Relaxed surfaces of Tl3AsSe3 (R3m)

Miller indices refer to the conventional cell with roughly a = 9.9 Å, c = 7.1 Å. A slab's termination, or an adsorbate's site, needn't be the most stable one. Unless it was free, the lattice is the bulk crystal's, which may come from another functional.

A (10-11) slab (3 As, 9 Se and 9 Tl atoms), relaxed in r2SCAN+rVV10 with the first 7 atoms held:
21
Lattice="6.189 0 0 -1.732 5.9417 0 0 0 28.7091" pbc="T T F"
Tl 1.87 2.493 12.675
As 4.006 5.34 13.506
Se 5.145 1.719 13.627
Se 0.211 5.42 13.627
Se 3.413 4.549 15.691
Tl 3.198 1.076 16.034
Tl 0.138 3.371 16.034
Tl 3.776 5.034 7.272
As 1.406 1.874 7.977
Se 3.784 1.971 8.183
Se 0.833 4.184 8.183
Se 0.707 0.943 10.104
Tl 5.082 3.495 10.541
Tl 1.933 5.857 10.541
Tl 0.127 0.169 18.112
As 2.238 2.983 19.094
Se 4.653 3.086 19.149
Se 1.661 5.331 19.149
Se 1.678 2.237 21.281
Tl 4.598 1.078 21.452
Tl -0.251 4.716 21.452

A (11-20) slab (3 As, 9 Se and 9 Tl atoms), relaxed in r2SCAN+rVV10:
21
Lattice="6.189 0 0 2.725 6.5703 0 0 0 30.3782" pbc="T T F"
Tl 6.615 3.255 7.544
Se 3.585 4.036 8.463
As 3.826 2.288 10.049
Se 6.242 2.004 10.169
Tl 7.654 5.261 10.409
Se 3.334 3.473 12.095
Tl 4.601 6.448 12.092
Tl 6.291 3.272 13.168
Se 5.227 0.352 13.353
Tl 3.097 1.803 15.189
Se 4.665 5.398 15.189
As 2.271 5.464 15.189
Se 5.227 0.352 17.026
Tl 6.291 3.272 17.211
Se 3.334 3.473 18.284
Tl 4.601 6.448 18.286
Tl 7.654 5.261 19.97
Se 6.242 2.004 20.209
As 3.826 2.288 20.329
Se 3.585 4.036 21.915
Tl 6.615 3.255 22.834

A (11-23) slab (5 As, 15 Se and 15 Tl atoms), relaxed in r2SCAN+rVV10 with the first 14 atoms held:
35
Lattice="6.189 0 0 1.732 15.2116 0 0 0 25.9168" pbc="T T F"
Tl 1.87 12.65 10.989
Se 5.145 11.427 11.093
As 4.006 4.36 11.477
Se 6.4 4.328 11.619
Tl 0.138 1.173 11.815
Tl 3.198 9.248 12.302
Se 3.413 2.238 12.425
Tl 6.327 7.106 13.128
Se 3.413 5.884 13.231
As 4.006 14.028 13.615
Se 6.4 13.996 13.757
Tl 6.327 10.841 13.954
Tl 1.466 3.704 14.44
Se 3.413 11.906 14.563
As 5.714 0.191 7.278
Se 1.913 0.142 7.466
Tl 3.691 12.242 7.595
Se 6.889 13.261 8.213
Tl 1.989 2.874 8.731
Se 5.169 1.774 9.008
As 5.758 9.865 9.362
Se 1.956 9.809 9.525
Tl 1.926 6.731 9.642
Tl 5.019 14.763 10.189
Se 5.187 7.743 10.323
Tl 4.577 1.505 15.167
Se 1.689 0.333 15.373
As 2.143 8.455 15.797
Se 4.574 8.468 15.893
Tl 4.548 5.39 16.043
Tl 7.686 13.377 16.483
Se 1.62 6.338 16.785
Tl 4.523 11.186 17.339
Se 1.56 10.06 17.482
Tl 5.948 7.888 18.603

A (01-12) slab (4 As, 12 Se and 12 Tl atoms), relaxed in r2SCAN+rVV10 with the first 11 atoms held:
28
Lattice="6.189 0 0 0 9.9017 0 0 0 27.2902" pbc="T T F"
Tl 0.138 1.913 11.504
Tl 0.138 7.989 11.504
Se 3.413 3.084 11.869
Se 3.413 6.818 11.869
Tl 1.466 4.951 13.52
As 2.274 0 13.77
Se 4.668 0 13.915
Tl 4.595 3.038 14.789
Tl 4.595 6.864 14.789
Se 1.681 1.867 15.154
Se 1.681 8.035 15.154
As 5.721 0 7.295
Se 1.919 0 7.502
Tl 2.007 2.972 8.202
Tl 2.007 6.93 8.202
Se 5.166 1.908 8.65
Se 5.166 7.994 8.65
Tl 3.298 0 10.283
As 4.06 4.951 10.492
Se 0.256 4.951 10.704
Tl 5.871 0 16.738
As 0.368 4.951 17.096
Se 2.796 4.951 17.215
Tl 2.742 1.977 18.024
Tl 2.742 7.925 18.024
Se 5.985 3.054 18.446
Se 5.985 6.848 18.446
Tl 4.183 4.951 19.98

A (0001) slab (5 As, 15 Se and 15 Tl atoms), relaxed in r2SCAN+rVV10 with the first 11 atoms held:
35
Lattice="9.9017 0 0 4.9509 8.5752 0 0 0 25.7144" pbc="T T F"
Tl 9.902 2.209 11.401
Tl 6.864 7.471 11.401
Tl 12.94 7.471 11.401
As 4.951 2.858 11.942
Se 3.084 1.78 12.993
Se 6.818 1.78 12.993
Se 4.951 5.014 12.993
Tl 7.989 4.613 13.772
Tl 11.814 4.613 13.772
Tl 9.902 7.925 13.772
As 0 0 14.313
As 0 0 7.286
Se 9.902 2.155 8.332
Se 6.817 7.498 8.332
Se 12.986 7.498 8.332
Tl 2.981 1.721 8.953
Tl 6.921 1.721 8.953
Tl 4.951 5.133 8.953
As 9.902 5.717 9.569
Se 8.036 4.639 10.668
Se 11.768 4.639 10.668
Se 9.902 7.871 10.668
Se 9.902 2.157 15.373
Se 6.819 7.496 15.373
Se 12.984 7.496 15.373
Tl 3.045 1.758 16.072
Tl 6.857 1.758 16.072
Tl 4.951 5.059 16.072
As 9.902 5.717 16.693
Se 8.017 4.629 17.734
Se 11.787 4.629 17.734
Se 9.902 7.893 17.734
Tl 9.902 2.352 18.424
Tl 6.987 7.399 18.424
Tl 12.816 7.399 18.424

A (31-42) slab (6 As, 18 Se and 18 Tl atoms), relaxed in r2SCAN+rVV10 with the first 21 atoms held:
42
Lattice="6.189 0 0 -0.7389 16.4536 0 0 0 29.138" pbc="T T F"
Tl 2.863 14.925 12.053
Se 3.413 6.963 12.309
Tl -0.266 12.761 12.817
As 4.006 4.734 12.967
Tl 1.87 1.773 13.131
Se 0.211 4.85 13.055
Se 1.681 10.319 13.314
Tl 4.595 9.322 14.03
Se 5.145 1.359 14.286
Tl 1.466 7.157 14.794
As 4.999 15.584 14.944
Se 1.204 15.7 15.032
Tl 2.863 12.623 15.108
Se 3.413 4.716 15.291
Tl 0.138 3.719 16.007
Se -0.051 12.21 16.263
Tl 3.198 1.554 16.771
As 0.542 9.981 16.921
Se 2.936 10.097 17.009
Tl 4.595 7.02 17.085
Se 4.406 15.566 17.268
Tl 4.017 2.086 7.579
Se 0.986 2.099 8.765
As 0.546 16.209 8.959
Se 2.957 16.05 9.112
Tl 4.76 13.111 9.258
Se 1.783 12.604 10.364
Tl 5.011 1.873 11.022
As 2.33 10.367 10.986
Se 4.717 10.488 11.103
Tl 0.178 7.442 11.195
Se -0.118 15.796 11.261
Tl 1.127 14.607 17.87
Se 1.685 6.594 18.279
Tl 4.241 12.402 18.647
Se 4.652 4.422 18.949
As 2.229 4.363 19.057
Se -0.074 9.939 19.23
Tl 2.85 9.005 19.863
Tl -0.231 6.797 20.608
Se 1.81 4.487 21.384
Tl 5.137 3.225 21.574

A (12-32) slab (5 As, 15 Se and 15 Tl atoms), relaxed in r2SCAN+rVV10 with the first 16 atoms held:
35
Lattice="7.4275 0 0 -2.8863 11.3145 0 0 0 28.4629" pbc="T T F"
Tl 3.607 9.44 11.681
Se 5.29 3.903 11.991
Tl 0.23 1.808 12.061
Se -0.913 7.6 12.306
As 3.789 2.21 12.789
Tl 3.607 6.093 13.532
Se 5.29 0.635 13.798
Tl -0.106 5.108 14.076
Se -1.31 10.884 14.387
Tl 1.058 8.79 14.457
Se 2.801 3.268 14.701
As 4.616 9.192 15.184
Tl -0.106 1.76 15.927
Se -1.31 7.617 16.193
Tl 3.607 0.775 16.472
Se 2.403 6.552 16.782
Tl 0.603 10.581 7.734
As 4.447 11.267 8.239
Se 1.564 1.511 8.96
Tl -0.85 3.421 9.028
Se -2.035 9.261 9.144
Tl 3.968 6.14 9.618
Se 1.693 8.175 9.623
Se 5.561 0.582 9.775
As 0.093 6.575 10.383
Tl -0.051 10.498 11.232
Se 1.562 4.946 11.356
Tl 4.725 4.461 16.88
Se 3.605 10.235 17.086
As 0.892 4.828 17.555
Tl 0.776 8.681 18.236
Se 2.364 3.244 18.587
Tl 4.472 7.763 18.773
Se -0.191 5.865 19.423
Tl 0.826 3.649 21.014

A (02-21) slab (4 As, 12 Se and 12 Tl atoms), relaxed in r2SCAN+rVV10 with the first 16 atoms held:
28
Lattice="7.4275 0 0 -0.8274 7.3813 0 0 0 30.6693" pbc="T T F"
Tl 2.78 0.08 11.618
Tl 6.83 4.61 11.618
As 2.961 3.993 12.176
Tl 6.494 0.835 12.453
Se 1.973 2.373 13.642
Se 4.462 5.156 13.642
Se 0.748 5.972 14.544
Tl 3.944 0.549 15.29
Tl 6.494 3.401 15.29
As -0.752 7.314 15.848
Tl 2.78 4.156 16.125
Se 1.576 1.095 17.314
Se 5.687 5.693 17.314
Se 5.29 1.912 18.216
Tl 0.23 3.87 18.962
Tl 2.78 6.722 18.962
Tl 3.489 0.952 8.267
Tl 6.043 3.808 8.267
As 7.255 0.155 8.512
Se 0.77 5.953 8.755
Se 0.721 1.944 9.855
Se 4.749 6.448 9.855
Se 4.502 2.616 10.933
As 3.717 3.318 19.434
Tl -0.811 7.366 19.718
Se 2.655 1.757 20.912
Se 5.15 4.547 20.912
Tl 5.448 1.77 21.901

A (21-31) slab (4 As, 12 Se and 12 Tl atoms), relaxed in r2SCAN+rVV10 with the first 13 atoms held:
28
Lattice="6.189 0 0 0.993 11.0291 0 0 0 28.6779" pbc="T T F"
Se 1.681 9.742 11.747
As 4.006 4.185 12.407
Se 6.4 4.315 12.472
Tl 4.595 8.89 12.63
Tl 1.87 1.301 13.099
Tl 1.466 6.897 13.769
Se 5.145 1.102 14.309
Se 3.413 4.584 14.697
As 6.731 10.056 15.356
Se 2.936 10.186 15.422
Tl 6.327 3.732 15.579
Tl 4.595 7.173 16.048
Tl 3.198 1.739 16.719
Tl 4.064 0.489 7.491
Se 0.947 0.734 8.619
As 2.293 9.556 9.402
Se 4.711 9.466 9.557
Tl 6.456 6.525 10.212
Tl 5.032 1.061 10.952
Se 3.466 6.277 11.371
Se 1.677 6.962 17.285
Se 6.129 10.458 17.641
Se 4.639 4.937 18.345
Tl 2.845 9.62 18.415
As 2.214 4.917 18.471
Tl 5.936 7.603 19.524
Se 1.806 5.497 20.729
Tl 5.119 4.315 21.162
